Relaxed structures: F-43m AlAs(110) on F-43m BN(110)

3 cells of AlAs(110) on 8 of BN(110), with [1-1-2] along [001]; the film is strained by +4.0% and +4.0% in the plane and −1.9% along its normal. The learned potential PET-MAD placed the film on the substrate, for up to three pairs of terminations. DFT then relaxed up to 6 Å on each side of the interface, with the rest of the substrate held and the rest of the film rigid, and the same atoms of each slab alone.

The strained slab of F-43m AlAs(110) alone (27 Al and 27 As atoms), relaxed in r2SCAN+rVV10:
54
Lattice="0 7.2211 0 -10.2122 0 0 0 0 30.24" pbc="T T F"
As -6.394 2.391 7.116
As -9.798 4.798 7.115
As -2.99 7.204 7.115
Al -4.035 2.119 7.756
Al -7.439 4.526 7.755
Al -0.631 6.933 7.756
As -9.714 1.3 9.224
Al -7.186 1.262 9.151
As -2.906 3.707 9.224
Al -0.378 3.669 9.151
As -6.309 6.114 9.224
Al -3.782 6.076 9.151
Al -0.389 0.044 11.201
As -2.928 0.064 11.179
As -6.332 2.471 11.179
Al -3.793 2.45 11.201
As -9.737 4.878 11.179
Al -7.197 4.858 11.201
As -9.722 1.287 13.153
Al -7.192 1.256 13.153
As -2.914 3.694 13.153
Al -0.384 3.663 13.153
As -6.318 6.101 13.153
Al -3.788 6.07 13.153
As -2.914 0.084 15.118
Al -0.384 0.052 15.119
As -6.318 2.491 15.118
Al -3.788 2.459 15.119
As -9.722 4.898 15.118
Al -7.192 4.866 15.119
As -9.722 1.287 17.084
Al -7.192 1.256 17.084
As -2.914 3.694 17.084
Al -0.384 3.663 17.084
As -6.318 6.101 17.084
Al -3.788 6.07 17.084
Al -0.389 0.044 19.037
Al -3.793 2.451 19.037
Al -7.197 4.858 19.037
As -2.928 0.064 19.057
As -6.332 2.471 19.057
As -9.736 4.878 19.057
As -9.716 1.298 21.017
As -2.908 3.705 21.017
As -6.312 6.112 21.017
Al -7.187 1.261 21.086
Al -0.379 3.668 21.086
Al -3.783 6.075 21.086
Al -4.037 2.116 22.485
Al -7.442 4.523 22.485
Al -0.633 6.93 22.485
As -6.397 2.386 23.125
As -9.801 4.793 23.125
As -2.993 7.2 23.125
